Relaxed structures from a DFT study of an adatom of C on free-standing monolayer 2H-MoS2

They can include metastable forms and reference structures, such as a clean host or a free molecule. Learned potentials proposed many of the starting structures, and made any amorphous part.

A slab (CMo36S72, charge +2), relaxed in r2SCAN+rVV10:
109
Lattice="19.0338 0 0 -9.5169 16.4837 0 0 0 19" pbc="T T F"
S 0.002 1.857 7.747
S -7.909 15.554 7.749
S 7.91 15.555 7.747
S 3.182 1.836 7.79
S 6.351 1.83 7.794
S 9.517 1.828 7.793
S 12.684 1.831 7.792
S 15.853 1.837 7.786
S -1.591 4.558 7.805
S 1.594 4.558 7.806
S 4.762 4.583 7.794
S 7.933 4.578 7.788
S 11.102 4.579 7.788
S 14.273 4.584 7.792
S -3.171 7.321 7.804
S 0.001 7.311 7.81
S 3.173 7.321 7.804
S 6.344 7.326 7.793
S 9.518 7.324 7.789
S 12.692 7.327 7.793
S -4.762 10.076 7.806
S -1.588 10.072 7.809
S 1.589 10.072 7.808
S 4.764 10.076 7.804
S 7.929 10.068 7.794
S 11.107 10.068 7.795
S -6.365 12.825 7.81
S -3.186 12.828 7.813
S 0 12.823 7.809
S 3.186 12.828 7.81
S 6.367 12.825 7.807
S 9.518 12.81 7.79
S -4.773 15.582 7.809
S -1.591 15.569 7.805
S 1.591 15.569 7.804
S 4.774 15.583 7.806
Mo 0 0.001 9.19
Mo 7.935 2.75 9.349
Mo 11.101 2.75 9.348
Mo 14.265 2.753 9.349
Mo 6.35 5.495 9.349
Mo 9.518 5.494 9.345
Mo 12.686 5.495 9.348
Mo 7.933 8.237 9.349
Mo 11.103 8.237 9.35
Mo 3.149 0.034 9.358
Mo 6.34 0.007 9.362
Mo 9.517 0.003 9.358
Mo 12.696 0.007 9.359
Mo 15.885 0.034 9.354
Mo 1.605 2.71 9.356
Mo 17.43 2.71 9.354
Mo 4.77 2.753 9.353
Mo 0.001 5.467 9.361
Mo 3.177 5.486 9.36
Mo 15.858 5.485 9.359
Mo -1.587 8.234 9.362
Mo 1.589 8.234 9.362
Mo 4.763 8.239 9.357
Mo 14.272 8.239 9.358
Mo -3.179 10.991 9.364
Mo 0.001 10.989 9.364
Mo 3.181 10.991 9.362
Mo 6.355 10.99 9.36
Mo 9.518 10.976 9.353
Mo 12.68 10.989 9.362
Mo -4.781 13.749 9.366
Mo -1.591 13.741 9.364
Mo 1.593 13.741 9.363
Mo 4.782 13.749 9.362
Mo 7.973 13.739 9.356
Mo 11.061 13.739 9.359
S 6.356 1.84 10.913
S 9.518 1.837 10.91
S 12.68 1.84 10.91
S 3.205 1.851 10.921
S 15.829 1.85 10.918
S -1.588 4.552 10.91
S 1.589 4.553 10.911
S 4.772 4.583 10.912
S 7.936 4.58 10.906
S 11.1 4.58 10.905
S 14.263 4.582 10.911
S -3.175 7.319 10.916
S 0.001 7.31 10.915
S 3.177 7.32 10.916
S 6.35 7.322 10.91
S 9.518 7.32 10.906
S 12.685 7.322 10.91
S -4.765 10.072 10.918
S -1.588 10.07 10.918
S 1.591 10.071 10.918
S 4.766 10.072 10.916
S 7.934 10.059 10.913
S 11.101 10.059 10.914
S -6.368 12.83 10.914
S -3.184 12.828 10.918
S 0.001 12.824 10.919
S 3.187 12.828 10.916
S 6.369 12.831 10.912
S 9.516 12.783 10.922
S -4.779 15.583 10.914
S -1.588 15.574 10.917
S 1.59 15.574 10.916
S 4.78 15.583 10.91
S -0.001 1.799 11.052
S -7.96 15.586 11.053
S 7.959 15.585 11.052
C -0.001 0 11.253

A slab (CMo36S72, charge +2, net moment 2 μB), relaxed in r2SCAN+rVV10:
109
Lattice="19.0338 0 0 -9.5169 16.4837 0 0 0 19" pbc="T T F"
S 15.838 1.846 7.847
S 0 1.92 7.753
S -7.873 15.536 7.783
S 7.856 15.526 7.753
S 3.188 1.825 7.868
S 6.351 1.827 7.882
S 9.513 1.83 7.882
S 12.674 1.834 7.874
S -1.6 4.579 7.87
S 1.599 4.576 7.872
S 4.763 4.581 7.877
S 7.932 4.579 7.88
S 11.099 4.582 7.878
S 14.267 4.592 7.874
S -3.174 7.329 7.887
S 0 7.32 7.886
S 3.175 7.326 7.884
S 6.345 7.327 7.88
S 9.518 7.327 7.88
S 12.69 7.332 7.882
S -4.76 10.078 7.893
S -1.587 10.074 7.892
S 1.588 10.073 7.889
S 4.761 10.073 7.884
S 7.932 10.07 7.878
S 11.111 10.072 7.882
S -6.352 12.824 7.893
S -3.177 12.825 7.896
S 0 12.823 7.892
S 3.178 12.825 7.886
S 6.354 12.812 7.872
S 9.531 12.812 7.869
S -4.765 15.575 7.893
S -1.59 15.569 7.893
S 1.584 15.57 7.887
S 4.752 15.581 7.87
Mo 19.018 0.01 9.088
Mo 3.145 0.003 9.437
Mo 6.34 0.003 9.447
Mo 9.517 0.003 9.444
Mo 12.692 0.007 9.436
Mo 15.876 0.03 9.398
Mo 1.6 2.722 9.407
Mo 4.767 2.747 9.431
Mo 7.932 2.749 9.438
Mo 17.429 2.721 9.397
Mo 11.097 2.751 9.435
Mo 14.263 2.756 9.422
Mo 0.001 5.474 9.428
Mo 3.175 5.49 9.435
Mo 6.347 5.495 9.435
Mo 9.516 5.496 9.435
Mo 12.684 5.499 9.435
Mo 15.858 5.49 9.435
Mo -4.76 8.242 9.444
Mo -1.586 8.237 9.442
Mo 1.588 8.237 9.44
Mo 4.762 8.241 9.439
Mo 7.932 8.241 9.435
Mo 11.103 8.242 9.438
Mo -6.349 10.994 9.447
Mo -3.174 10.991 9.448
Mo 0.002 10.989 9.444
Mo 3.178 10.992 9.44
Mo 6.351 10.991 9.436
Mo 9.522 10.984 9.431
Mo -4.77 13.744 9.446
Mo -1.588 13.739 9.448
Mo 1.591 13.74 9.442
Mo 4.777 13.748 9.429
Mo 7.96 13.74 9.408
Mo -7.946 13.76 9.437
S 3.185 1.842 10.977
S 6.348 1.838 10.995
S 9.517 1.836 10.996
S 12.685 1.839 10.987
S 15.841 1.844 10.963
S -1.581 4.543 10.973
S 1.583 4.55 10.973
S 4.763 4.579 10.989
S 7.932 4.582 10.992
S 11.1 4.582 10.991
S 14.268 4.581 10.986
S -3.171 7.319 10.995
S 0.001 7.308 10.99
S 3.174 7.321 10.993
S 6.348 7.325 10.993
S 9.516 7.325 10.992
S 12.686 7.326 10.995
S -4.761 10.074 11.001
S -1.584 10.07 10.999
S 1.591 10.071 10.996
S 4.764 10.076 10.993
S 7.934 10.071 10.989
S 11.1 10.069 10.995
S -6.361 12.836 10.995
S -3.178 12.825 11.002
S 0.005 12.822 10.999
S 3.189 12.83 10.991
S 6.368 12.839 10.974
S 9.516 12.807 10.977
S -4.779 15.577 10.995
S -1.587 15.571 11.001
S 1.594 15.572 10.995
S 4.792 15.583 10.974
S 0.012 1.755 11.074
S 8.002 15.596 11.077
C -9.434 16.435 11.13
S -7.909 15.556 11.247

A slab (CMo36S72), relaxed in r2SCAN+rVV10:
109
Lattice="19.0338 0 0 -9.5169 16.4837 0 0 0 19" pbc="T T F"
S 6.354 1.821 7.685
S 9.506 1.819 7.663
S 12.655 1.811 7.665
S 15.821 1.807 7.736
S 4.754 4.593 7.714
S 7.927 4.592 7.676
S 11.098 4.592 7.667
S 14.283 4.599 7.691
S -3.158 7.32 7.732
S 3.168 7.33 7.74
S 6.342 7.347 7.706
S 12.691 7.347 7.694
S 9.514 7.351 7.69
S -4.757 10.076 7.72
S -1.581 10.05 7.735
S 1.585 10.053 7.739
S 4.763 10.085 7.73
S 7.932 10.102 7.726
S 11.098 10.099 7.719
S -6.356 12.834 7.742
S -3.177 12.807 7.72
S -0.001 12.797 7.715
S 3.177 12.808 7.726
S -1.593 15.547 7.693
S 1.58 15.543 7.69
S 4.761 15.549 7.727
S -4.772 15.559 7.735
S 3.193 1.82 7.753
S -1.565 4.554 7.781
S 1.585 4.568 7.788
S 0.003 7.283 7.777
S 6.363 12.847 7.755
S 9.511 12.857 7.768
S -7.963 15.603 7.827
S 7.979 15.62 7.842
S 0.02 1.844 7.95
Mo 7.943 2.749 9.227
Mo 11.08 2.747 9.216
Mo 14.2 2.749 9.231
Mo 9.516 5.504 9.229
Mo 12.677 5.504 9.234
Mo -0.005 16.477 9.236
Mo 3.148 16.476 9.249
Mo 15.812 0.005 9.32
Mo 4.809 2.752 9.264
Mo 3.192 5.507 9.301
Mo 6.358 5.506 9.251
Mo 15.853 5.492 9.288
Mo -1.587 8.23 9.304
Mo 1.589 8.235 9.308
Mo 14.273 8.241 9.27
Mo 4.766 8.251 9.28
Mo 7.934 8.254 9.261
Mo 11.101 8.252 9.255
Mo -6.342 10.989 9.281
Mo -3.169 10.98 9.28
Mo -0.001 10.978 9.286
Mo 3.17 10.985 9.288
Mo 6.347 11 9.292
Mo 9.517 11.001 9.293
Mo -7.92 13.733 9.33
Mo -4.748 13.727 9.288
Mo -1.584 13.726 9.264
Mo 1.579 13.727 9.266
Mo 4.748 13.732 9.294
Mo 7.925 13.751 9.343
Mo -6.313 16.479 9.329
Mo -3.157 16.477 9.258
Mo 17.323 2.711 9.362
Mo 1.713 2.755 9.378
Mo 0.005 5.47 9.36
Mo 0.026 0.013 9.474
S 6.399 1.833 10.805
S 9.516 1.833 10.783
S 12.632 1.834 10.792
S 4.806 4.589 10.826
S 7.949 4.58 10.789
S 11.091 4.578 10.779
S 14.23 4.58 10.806
S -3.192 7.322 10.844
S 6.362 7.328 10.819
S 9.52 7.322 10.803
S 12.676 7.32 10.808
S -4.758 10.063 10.833
S -1.589 10.071 10.847
S 4.762 10.076 10.843
S 7.933 10.069 10.837
S 11.106 10.065 10.832
S -3.157 12.811 10.834
S -0.003 12.819 10.829
S 3.154 12.818 10.839
S -4.708 15.553 10.848
S -1.572 15.566 10.809
S 1.567 15.569 10.806
S 4.701 15.562 10.846
S 3.337 1.828 10.879
S 15.678 1.835 10.852
S -1.631 4.567 10.885
S 1.64 4.612 10.902
S -0.002 7.331 10.879
S 3.196 7.339 10.853
S 1.585 10.075 10.851
S -6.318 12.799 10.856
S 6.325 12.819 10.868
S 9.519 12.809 10.879
S -7.859 15.505 10.927
S 7.882 15.579 10.932
C 18.045 1.692 11.084
S 0.616 1.742 11.337

A slab (CMo36S72, net moment 2 μB), relaxed in r2SCAN+rVV10:
109
Lattice="19.0338 0 0 -9.5169 16.4837 0 0 0 19" pbc="T T F"
S 0.003 2.008 7.792
S -7.776 15.481 7.792
S 7.781 15.481 7.792
S 3.201 1.847 7.964
S 6.361 1.831 8.002
S 9.519 1.829 8.016
S 12.677 1.831 8.002
S 15.838 1.847 7.963
S -1.597 4.605 7.979
S 1.602 4.605 7.979
S 4.767 4.592 8.002
S 7.935 4.58 8.015
S 11.104 4.581 8.015
S 14.272 4.593 8.002
S -3.17 7.334 8.018
S 0.003 7.335 8.014
S 3.175 7.334 8.018
S 6.344 7.328 8.016
S 9.519 7.324 8.015
S 12.695 7.328 8.016
S -4.75 10.07 8.018
S -1.582 10.075 8.023
S 1.587 10.075 8.023
S 4.755 10.07 8.018
S 7.925 10.062 8.002
S 11.114 10.062 8.002
S -6.326 12.797 7.979
S -3.163 12.817 8.014
S 0.003 12.819 8.023
S 3.168 12.817 8.014
S 6.332 12.796 7.979
S 9.52 12.791 7.963
S -4.727 15.568 7.979
S -1.577 15.565 8.018
S 1.583 15.565 8.018
S 4.732 15.568 7.979
Mo 0.003 0.001 8.925
Mo 3.171 0.007 9.494
Mo 15.868 0.007 9.493
Mo 1.592 2.741 9.494
Mo 17.447 2.741 9.494
Mo 4.768 2.752 9.543
Mo 14.271 2.752 9.543
Mo 0.003 5.484 9.547
Mo 9.52 10.982 9.543
Mo -4.765 13.742 9.547
Mo 4.771 13.742 9.547
Mo 7.941 13.737 9.493
Mo 11.098 13.737 9.494
Mo 6.345 0 9.562
Mo 9.519 0 9.576
Mo 12.694 0 9.561
Mo 7.934 2.747 9.569
Mo 11.105 2.747 9.569
Mo -3.168 5.493 9.562
Mo 3.173 5.493 9.562
Mo 6.347 5.496 9.569
Mo 9.519 5.495 9.571
Mo 12.692 5.496 9.569
Mo -4.756 8.243 9.576
Mo -1.583 8.241 9.576
Mo 1.588 8.241 9.576
Mo 4.761 8.243 9.576
Mo 7.932 8.242 9.569
Mo 11.107 8.242 9.569
Mo -6.343 10.992 9.562
Mo -3.171 10.991 9.576
Mo 0.003 10.99 9.581
Mo 3.176 10.991 9.575
Mo 6.348 10.992 9.561
Mo -1.585 13.737 9.576
Mo 1.59 13.738 9.575
C 0.003 0.001 10.977
S 3.166 1.827 11.061
S 6.338 1.833 11.115
S 9.52 1.834 11.128
S 12.701 1.833 11.115
S 15.872 1.827 11.061
S -1.573 4.539 11.092
S 1.578 4.539 11.092
S 4.757 4.571 11.115
S 7.932 4.578 11.126
S 11.107 4.578 11.126
S 14.282 4.571 11.115
S -3.167 7.318 11.128
S 0.003 7.307 11.122
S 3.173 7.318 11.128
S 6.349 7.326 11.128
S 9.519 7.328 11.126
S 12.69 7.326 11.129
S -4.762 10.081 11.128
S -1.586 10.073 11.134
S 1.591 10.073 11.134
S 4.768 10.081 11.128
S 7.939 10.082 11.115
S 11.1 10.081 11.115
S -3.187 12.831 11.121
S 0.003 12.824 11.134
S 3.192 12.831 11.121
S 9.519 12.831 11.061
S -6.371 12.85 11.092
S 6.377 12.85 11.092
S -4.796 15.579 11.092
S -1.593 15.571 11.128
S 1.598 15.571 11.128
S 4.801 15.579 11.092
S 0.002 1.78 11.208
S -7.973 15.595 11.208
S 7.979 15.594 11.208

A slab (CMo36S72, charge +1, net moment 1 μB), relaxed in r2SCAN+rVV10:
109
Lattice="19.0338 0 0 -9.5169 16.4837 0 0 0 19" pbc="T T F"
S -0.001 1.935 7.748
S -7.852 15.52 7.76
S 7.87 15.532 7.784
S 3.202 1.842 7.86
S 6.362 1.83 7.891
S 9.521 1.828 7.902
S 12.681 1.826 7.897
S 15.84 1.826 7.877
S -1.6 4.58 7.881
S 1.603 4.581 7.878
S 4.769 4.591 7.889
S 7.936 4.581 7.897
S 11.103 4.578 7.898
S 14.27 4.583 7.893
S -3.174 7.327 7.902
S 0.001 7.321 7.902
S 3.176 7.329 7.903
S 6.345 7.331 7.9
S 9.517 7.326 7.898
S 12.69 7.327 7.899
S -4.759 10.073 7.904
S -1.586 10.073 7.908
S 1.588 10.074 7.91
S 4.761 10.077 7.909
S 7.925 10.071 7.897
S 11.105 10.069 7.895
S -6.35 12.813 7.887
S -3.176 12.824 7.905
S 0.002 12.822 7.911
S 3.178 12.824 7.912
S 6.352 12.823 7.902
S 9.507 12.809 7.883
S -4.752 15.577 7.886
S -1.584 15.568 7.907
S 1.591 15.567 7.911
S 4.765 15.573 7.903
Mo 0.018 0.019 9.072
Mo 3.156 0.026 9.414
Mo 15.891 0.005 9.445
Mo 1.614 2.72 9.401
Mo 14.267 2.748 9.446
Mo 17.425 2.722 9.41
Mo 4.773 2.754 9.438
Mo 0.001 5.471 9.442
Mo 9.515 10.983 9.447
Mo -4.776 13.747 9.448
Mo 11.078 13.739 9.422
Mo 7.948 13.757 9.444
Mo 6.34 0.004 9.455
Mo 9.518 0.001 9.464
Mo 12.697 0.002 9.464
Mo 7.936 2.749 9.455
Mo 11.103 2.748 9.457
Mo 3.176 5.489 9.45
Mo 6.35 5.497 9.453
Mo 9.519 5.496 9.455
Mo 12.688 5.495 9.454
Mo 15.86 5.489 9.451
Mo -1.587 8.236 9.459
Mo 1.588 8.236 9.46
Mo 4.762 8.242 9.462
Mo 7.932 8.242 9.456
Mo 11.103 8.241 9.455
Mo 14.274 8.241 9.459
Mo -3.177 10.991 9.461
Mo 0 10.988 9.465
Mo 3.176 10.99 9.466
Mo 6.351 10.994 9.462
Mo 12.684 10.992 9.454
Mo -1.59 13.739 9.463
Mo 1.59 13.738 9.467
Mo 4.774 13.745 9.461
S 3.19 1.841 10.98
S 6.347 1.837 11.007
S 9.518 1.835 11.016
S 12.69 1.836 11.014
S 15.853 1.84 10.992
S -1.581 4.543 10.988
S 1.582 4.537 10.986
S 4.765 4.578 11.005
S 7.934 4.58 11.012
S 11.104 4.58 11.013
S 14.273 4.577 11.008
S -3.172 7.318 11.013
S 0 7.303 11.007
S 3.173 7.316 11.014
S 6.349 7.325 11.015
S 9.519 7.326 11.012
S 12.688 7.325 11.013
S -4.764 10.076 11.014
S -1.589 10.069 11.017
S 1.587 10.068 11.019
S 4.764 10.075 11.019
S 7.936 10.072 11.014
S 11.101 10.073 11.009
S -6.369 12.841 10.995
S -3.189 12.829 11.011
S -0.002 12.822 11.02
S 3.183 12.826 11.02
S 6.367 12.837 11.01
S 9.52 12.81 10.994
S -4.796 15.582 10.995
S -1.594 15.572 11.016
S 1.592 15.571 11.021
S 4.788 15.578 11.011
S -0.007 1.743 11.056
S -7.984 15.582 11.128
C 9.455 16.411 11.108
S 7.915 15.552 11.252

A slab (CMo36S72, charge +1, net moment 1 μB), relaxed in r2SCAN+rVV10:
109
Lattice="19.0338 0 0 -9.5169 16.4837 0 0 0 19" pbc="T T F"
S 9.506 1.824 7.629
S 12.66 1.816 7.633
S 7.92 4.589 7.642
S 11.089 4.588 7.622
S 14.269 4.591 7.637
S 9.506 7.345 7.643
S 12.681 7.344 7.634
S 6.346 1.829 7.66
S 15.814 1.789 7.685
S -1.571 4.59 7.69
S 4.749 4.588 7.693
S -3.167 7.336 7.657
S 0.013 7.291 7.713
S 3.171 7.315 7.705
S 6.338 7.338 7.67
S -4.761 10.082 7.653
S -1.577 10.06 7.669
S 1.593 10.056 7.688
S 4.764 10.079 7.689
S 7.927 10.094 7.68
S 11.091 10.095 7.662
S -6.358 12.837 7.686
S -3.174 12.816 7.663
S 0.006 12.806 7.665
S 3.185 12.812 7.686
S 6.367 12.843 7.72
S 9.504 12.852 7.722
S -4.771 15.568 7.694
S -1.59 15.557 7.652
S 1.588 15.551 7.654
S 4.77 15.551 7.703
S 3.177 1.832 7.757
S 1.596 4.536 7.774
S -7.964 15.612 7.796
S 7.983 15.616 7.822
S 0.039 1.842 7.902
Mo 7.943 2.751 9.197
Mo 11.083 2.751 9.181
Mo 14.212 2.754 9.197
Mo 6.356 5.504 9.224
Mo 9.514 5.504 9.189
Mo 12.672 5.506 9.182
Mo 15.842 5.511 9.214
Mo -1.59 8.237 9.234
Mo 4.765 8.246 9.244
Mo 7.932 8.25 9.22
Mo 11.098 8.249 9.2
Mo 14.268 8.247 9.202
Mo -6.344 10.987 9.22
Mo -3.17 10.983 9.216
Mo 0.001 10.981 9.23
Mo 3.173 10.984 9.245
Mo 9.516 10.993 9.244
Mo -4.747 13.727 9.236
Mo -1.582 13.729 9.215
Mo 1.584 13.73 9.224
Mo -3.156 16.478 9.224
Mo -0.001 16.481 9.199
Mo 3.154 16.481 9.219
Mo 4.809 2.755 9.251
Mo 17.317 2.774 9.268
Mo -0.002 5.479 9.298
Mo 3.188 5.501 9.281
Mo 1.59 8.236 9.259
Mo 6.347 10.992 9.252
Mo -7.921 13.72 9.282
Mo 4.753 13.73 9.261
Mo 7.933 13.741 9.314
Mo -6.307 16.47 9.302
Mo 6.307 16.482 9.295
Mo 1.688 2.741 9.399
Mo 0.033 0.009 9.462
S 9.521 1.834 10.75
S 11.093 4.585 10.738
S 14.232 4.597 10.75
S 12.678 7.326 10.75
C -0.838 1.834 10.779
S 6.408 1.829 10.78
S 12.636 1.843 10.757
S 15.686 1.843 10.82
S -1.646 4.612 10.814
S 4.807 4.594 10.81
S 7.953 4.582 10.758
S -3.198 7.336 10.774
S -0.011 7.339 10.817
S 3.189 7.345 10.818
S 6.363 7.33 10.786
S 9.523 7.324 10.759
S -4.758 10.064 10.768
S -1.592 10.071 10.783
S 1.581 10.076 10.801
S 4.76 10.072 10.804
S 7.936 10.062 10.795
S 11.111 10.059 10.777
S -6.313 12.786 10.802
S -3.156 12.806 10.778
S -0.003 12.817 10.779
S 3.154 12.814 10.801
S 6.326 12.804 10.831
S 9.528 12.789 10.838
S -4.698 15.539 10.812
S -1.567 15.562 10.769
S 1.569 15.569 10.771
S 4.704 15.56 10.816
S 3.357 1.813 10.867
S 1.615 4.624 10.876
S -7.839 15.465 10.892
S 7.881 15.544 10.908
S 0.646 1.656 11.378

A slab (CMo36S72, charge +1, net moment 3 μB), relaxed in r2SCAN+rVV10:
109
Lattice="19.0338 0 0 -9.5169 16.4837 0 0 0 19" pbc="T T F"
S 0 1.994 7.803
S -7.789 15.486 7.803
S 7.79 15.486 7.804
S 3.197 1.845 7.947
S 15.838 1.845 7.948
S 9.517 12.792 7.947
S 6.36 1.83 7.98
S 9.517 1.829 7.992
S 12.675 1.83 7.981
S -1.6 4.607 7.966
S 1.601 4.607 7.966
S 4.766 4.592 7.981
S 7.934 4.58 7.99
S 11.101 4.58 7.99
S 14.269 4.592 7.981
S -3.173 7.334 7.995
S 0.001 7.336 7.993
S 3.174 7.334 7.995
S 6.343 7.327 7.992
S 9.517 7.323 7.99
S 12.692 7.327 7.992
S -4.751 10.068 7.995
S -1.584 10.074 8.001
S 1.585 10.074 8.001
S 4.752 10.068 7.995
S 7.923 10.06 7.981
S 11.112 10.06 7.981
S -6.327 12.793 7.966
S -3.163 12.815 7.993
S 0.001 12.818 8.001
S 3.164 12.815 7.993
S 6.328 12.793 7.966
S -4.726 15.566 7.965
S -1.578 15.564 7.995
S 1.579 15.564 7.995
S 4.727 15.566 7.966
Mo 0.001 0 8.962
Mo 3.171 0.001 9.483
Mo 6.347 0 9.541
Mo 12.688 0 9.542
Mo 15.864 0.002 9.484
Mo 1.587 2.745 9.484
Mo 7.933 2.748 9.545
Mo 11.101 2.748 9.545
Mo 17.447 2.744 9.484
Mo 4.766 2.751 9.523
Mo 14.269 2.751 9.523
Mo -3.174 5.495 9.542
Mo 0 5.489 9.529
Mo 3.175 5.495 9.542
Mo 6.347 5.496 9.545
Mo 9.517 5.494 9.547
Mo 12.688 5.496 9.545
Mo 7.931 8.239 9.545
Mo 11.104 8.239 9.545
Mo -6.344 10.986 9.541
Mo 6.345 10.987 9.542
Mo 9.517 10.981 9.523
Mo -4.763 13.739 9.529
Mo 4.764 13.739 9.53
Mo 7.934 13.736 9.484
Mo 11.101 13.736 9.484
Mo 9.517 0 9.553
Mo -4.759 8.241 9.553
Mo -1.586 8.241 9.554
Mo 1.587 8.241 9.554
Mo 4.76 8.241 9.553
Mo -3.172 10.989 9.554
Mo 0.001 10.989 9.558
Mo 3.173 10.989 9.554
Mo -1.586 13.736 9.554
Mo 1.587 13.736 9.554
C 0 0 11.014
S 3.171 1.83 11.04
S 15.864 1.83 11.041
S 9.517 12.823 11.04
S 6.34 1.834 11.093
S 9.517 1.834 11.106
S 12.694 1.834 11.093
S -1.578 4.549 11.073
S 1.579 4.549 11.072
S 4.759 4.573 11.093
S 7.931 4.578 11.103
S 11.103 4.578 11.103
S 14.275 4.573 11.093
S -3.171 7.32 11.106
S 0 7.312 11.103
S 3.172 7.32 11.106
S 6.348 7.324 11.106
S 9.517 7.325 11.103
S 12.687 7.324 11.106
S -4.762 10.076 11.106
S -1.587 10.072 11.113
S 1.588 10.072 11.113
S 4.763 10.076 11.106
S 7.936 10.075 11.093
S 11.099 10.075 11.093
S -6.365 12.841 11.072
S -3.184 12.827 11.102
S 0 12.822 11.113
S 3.185 12.827 11.103
S 6.366 12.842 11.073
S -4.787 15.575 11.072
S -1.591 15.57 11.106
S 1.591 15.57 11.106
S 4.788 15.575 11.073
S 0 1.78 11.196
S -7.975 15.593 11.195
S 7.976 15.593 11.197

A slab (CMo36S72, charge +2), relaxed in HSE06:
109
Lattice="18.902 0 0 -9.451 16.3696 0 0 0 19" pbc="T T F"
S 0 1.843 7.766
S 3.159 1.824 7.813
S 6.306 1.818 7.815
S 9.451 1.817 7.815
S 12.595 1.818 7.815
S 15.743 1.824 7.812
S -1.581 4.525 7.829
S 1.581 4.525 7.829
S 7.877 4.548 7.811
S 11.025 4.548 7.811
S 4.728 4.553 7.816
S 14.174 4.553 7.815
S -3.15 7.27 7.825
S 0 7.259 7.831
S 3.15 7.27 7.825
S 6.299 7.277 7.815
S 9.451 7.274 7.811
S 12.603 7.277 7.815
S -4.73 10.007 7.825
S -1.578 10.002 7.828
S 1.577 10.002 7.828
S 4.73 10.007 7.826
S 7.872 9.999 7.816
S 11.029 9.999 7.816
S -6.323 12.738 7.829
S -3.165 12.74 7.831
S 0 12.735 7.828
S 3.164 12.74 7.832
S 6.322 12.738 7.829
S 9.451 12.722 7.813
S -7.855 15.448 7.766
S 7.854 15.448 7.766
S -4.742 15.476 7.829
S -1.58 15.462 7.825
S 1.58 15.462 7.825
S 4.742 15.476 7.829
Mo 0 0 9.198
Mo 3.126 0.036 9.371
Mo 6.294 0.007 9.374
Mo 9.451 0.004 9.37
Mo 12.607 0.007 9.374
Mo 15.776 0.036 9.371
Mo 1.594 2.69 9.371
Mo 4.736 2.734 9.366
Mo 7.878 2.731 9.363
Mo 11.023 2.731 9.363
Mo 14.166 2.734 9.365
Mo 17.308 2.69 9.371
Mo 0 5.429 9.376
Mo 3.153 5.448 9.374
Mo 15.748 5.447 9.373
Mo 6.304 5.458 9.363
Mo 9.451 5.457 9.36
Mo 12.597 5.458 9.363
Mo -1.577 8.177 9.374
Mo 1.576 8.177 9.375
Mo 4.728 8.183 9.371
Mo 7.877 8.181 9.364
Mo 11.025 8.181 9.363
Mo 14.173 8.183 9.37
Mo -3.158 10.916 9.374
Mo 0 10.913 9.375
Mo 3.157 10.916 9.375
Mo 6.31 10.915 9.374
Mo 9.451 10.901 9.366
Mo 12.591 10.915 9.374
Mo -1.581 13.646 9.375
Mo 1.581 13.646 9.375
Mo 7.918 13.645 9.372
Mo 10.983 13.645 9.371
Mo -4.75 13.655 9.376
Mo 4.749 13.655 9.377
S 3.184 1.838 10.927
S 6.311 1.827 10.918
S 9.451 1.824 10.915
S 12.591 1.827 10.918
S 15.718 1.838 10.927
S -1.578 4.522 10.918
S 1.578 4.522 10.918
S 7.88 4.549 10.912
S 11.022 4.549 10.912
S 4.738 4.552 10.918
S 14.164 4.552 10.918
S -3.154 7.27 10.92
S 0 7.261 10.92
S 3.153 7.27 10.921
S 6.305 7.273 10.916
S 9.451 7.271 10.912
S 12.597 7.273 10.915
S -4.732 10.003 10.92
S -1.578 10.002 10.921
S 1.578 10.002 10.921
S 4.731 10.003 10.921
S 7.878 9.991 10.918
S 11.024 9.991 10.918
S -6.324 12.742 10.918
S -3.163 12.739 10.92
S 0 12.735 10.921
S 3.162 12.739 10.92
S 6.324 12.742 10.919
S 9.451 12.694 10.927
S -4.746 15.475 10.918
S -1.578 15.466 10.921
S 1.578 15.466 10.921
S 4.746 15.475 10.918
S 0 1.789 11.066
S -7.902 15.476 11.066
S 7.902 15.476 11.066
C 0 0 11.234
